Relaxed structures: monolayer TiS3 on Ta(110)

The learned potential PET-MAD placed the sheet on the contact. DFT then relaxed the sheet and the contact's outer planes.

The sheet on a slab of the contact (S24Ta36Ti8), relaxed in r2SCAN+rVV10:
68
Lattice="6.8021 5.006 0 -6.8021 5.006 0 0 0 28.9708" pbc="T T F"
Ta -0.756 2.225 6.991
Ta 2.267 3.337 6.991
Ta -3.023 3.893 6.991
Ta 5.29 4.45 6.991
Ta 0 5.006 6.991
Ta -5.291 5.562 6.991
Ta 3.023 6.118 6.991
Ta -2.267 6.675 6.991
Ta 0.756 7.787 6.991
Ta 0 0 9.26
Ta -2.267 1.669 9.26
Ta 0.756 2.781 9.26
Ta -4.535 3.337 9.26
Ta 3.779 3.893 9.26
Ta -1.512 4.45 9.26
Ta 1.512 5.562 9.26
Ta -3.779 6.118 9.26
Ta -0.756 7.231 9.26
Ta -0.756 2.225 11.581
Ta 2.267 3.337 11.581
Ta -3.023 3.893 11.581
Ta 5.29 4.45 11.581
Ta 0 5.006 11.581
Ta -5.291 5.562 11.581
Ta 3.023 6.118 11.581
Ta -2.267 6.675 11.581
Ta 0.756 7.787 11.581
Ta 3.724 3.833 13.816
Ta 1.634 5.603 13.831
Ta 0.704 2.842 13.945
Ta -6.756 5.034 13.89
Ta -4.505 3.33 13.977
Ta -1.61 4.377 13.989
Ta 4.542 6.61 13.976
Ta -3.799 6.1 14.058
Ta -0.726 7.154 14.353
S 5.249 4.312 15.514
S 0.192 4.93 15.497
S 2.425 2.992 15.688
S -5.214 4.891 15.725
S -0.818 2.254 15.839
S 2.847 6.66 15.753
S -2.405 5.711 16.14
S 0.251 7.519 16.704
Ti -4.327 6.412 17.544
Ti -1.302 6.504 18.04
Ti -1.052 1.74 18.145
Ti 2.057 6.816 18.076
S 2.251 4.484 18.632
S -4.495 4.219 18.684
S -1.109 4.228 18.701
S 5.619 4.416 18.673
S 0.79 1.851 19.45
S -2.966 6.898 19.556
S 3.925 6.901 19.638
S 0.415 6.858 19.751
Ti 0.535 9.403 20.448
Ti -2.838 4.359 20.503
Ti 0.597 4.41 20.492
Ti 3.93 4.471 20.474
S -4.55 5.414 21.934
S -1.116 3.329 21.973
S -4.571 3.384 22.018
S 2.264 3.4 21.979
S -1.142 5.36 22.023
S 2.269 5.434 22.033
S 5.68 5.438 21.983
S -1.178 8.415 21.955

The sheet on a slab of the contact (S24Ta45Ti8), relaxed in r2SCAN+rVV10:
77
Lattice="6.8021 5.006 0 -6.8021 5.006 0 0 0 31.3311" pbc="T T F"
Ta 0 0 7.039
Ta -2.267 1.669 7.039
Ta 0.756 2.781 7.039
Ta -4.535 3.337 7.039
Ta 3.779 3.893 7.039
Ta -1.512 4.45 7.039
Ta 1.512 5.562 7.039
Ta -3.779 6.118 7.039
Ta -0.756 7.231 7.039
Ta -0.756 2.225 9.308
Ta 2.267 3.337 9.308
Ta -3.023 3.893 9.308
Ta 5.29 4.45 9.308
Ta 0 5.006 9.308
Ta -5.291 5.562 9.308
Ta 3.023 6.118 9.308
Ta -2.267 6.675 9.308
Ta 0.756 7.787 9.308
Ta 0 0 11.659
Ta -2.267 1.669 11.659
Ta 0.756 2.781 11.659
Ta -4.535 3.337 11.659
Ta 3.779 3.893 11.659
Ta -1.512 4.45 11.659
Ta 1.512 5.562 11.659
Ta -3.779 6.118 11.659
Ta -0.756 7.231 11.659
Ta -0.756 2.225 13.989
Ta 2.267 3.337 13.989
Ta -3.023 3.893 13.989
Ta 5.29 4.45 13.989
Ta 0 5.006 13.989
Ta -5.291 5.562 13.989
Ta 3.023 6.118 13.989
Ta -2.267 6.675 13.989
Ta 0.756 7.787 13.989
Ta 1.505 5.567 16.236
Ta -3.861 6.255 16.264
Ta 0.066 9.864 16.299
Ta -2.11 1.677 16.439
Ta 0.674 2.824 16.363
Ta -4.445 3.299 16.399
Ta -1.643 4.465 16.378
Ta 3.809 3.913 16.504
Ta -0.769 7.203 16.466
S -0.079 5.228 18.048
S 3.042 5.903 18.037
S -0.151 1.274 18.115
S 2.256 2.861 18.125
S -3.388 4.881 18.112
S 0.749 8.286 18.159
S -1.962 7.837 18.731
S -1.997 2.783 19.025
Ti -0.322 6.828 20.013
Ti -3.524 6.592 20.069
Ti 3.183 6.822 20.385
Ti -0.417 1.924 20.481
S -0.264 4.384 21.03
S 3.152 4.436 20.998
S -0.303 9.474 21.026
S -3.727 4.316 21.065
S 1.553 1.906 21.83
S -1.952 6.884 21.844
S 1.334 6.931 21.871
S -2.037 1.873 22.143
Ti -5.413 4.439 22.826
Ti -1.981 4.411 22.834
Ti 1.448 4.435 22.781
Ti 4.817 4.424 22.836
S -0.244 3.39 24.299
S 3.12 3.378 24.293
S -0.277 5.425 24.306
S 3.091 5.414 24.348
S -3.688 5.454 24.3
S -0.288 8.388 24.303
S -0.288 0.414 24.376
S -3.692 3.419 24.354
